Relaxed structures: Sr3BeN2O

One point defect at a time was put into Sr3BeN2O: Be vacancy; Sr vacancy (6-fold site). The perfect cell has 28 atoms. Its lattice was held, and the atoms relaxed.

Sr3BeN2O (P4/mmm), relaxed in PBEsol:
{"group": "P4/mmm", "cell": {"a": 3.738, "c": 8.41}, "sites": [["Be", "1b", 0, 0, 0.5], ["N", "2g", 0, 0, 0.3161], ["O", "1c", 0.5, 0.5, 0], ["Sr", "1a", 0, 0, 0], ["Sr", "2h", 0.5, 0.5, 0.2901]]}

A neutral Be vacancy in Sr3BeN2O (P4/mmm), 28-atom cell, spin-polarized, relaxed in r2SCAN:
{"group": "I4/mmm", "cell": {"a": 7.542, "c": 16.922}, "sites": [["Be", "2b", 0, 0, 0.5], ["Be", "4c", 0, 0.5, 0], ["N", "4e", 0, 0, 0.1084], ["N", "4e", 0, 0, 0.4095], ["N", "8g", 0, 0.5, 0.0907], ["O", "8f", 0.25, 0.25, 0.25], ["Sr", "4d", 0, 0.5, 0.25], ["Sr", "4e", 0, 0, 0.2539], ["Sr", "16m", 0.2456, 0.2456, 0.105]]}

A neutral Be vacancy in Sr3BeN2O (P4/mmm), 28-atom cell, spin-polarized, relaxed in PBEsol:
{"group": "I4/mmm", "cell": {"a": 7.476, "c": 16.82}, "sites": [["Be", "2b", 0, 0, 0.5], ["Be", "4c", 0, 0.5, 0], ["N", "4e", 0, 0, 0.1089], ["N", "4e", 0, 0, 0.4086], ["N", "8g", 0, 0.5, 0.0915], ["O", "8f", 0.25, 0.25, 0.25], ["Sr", "4d", 0, 0.5, 0.25], ["Sr", "4e", 0, 0, 0.2536], ["Sr", "16m", 0.2456, 0.2456, 0.1052]]}
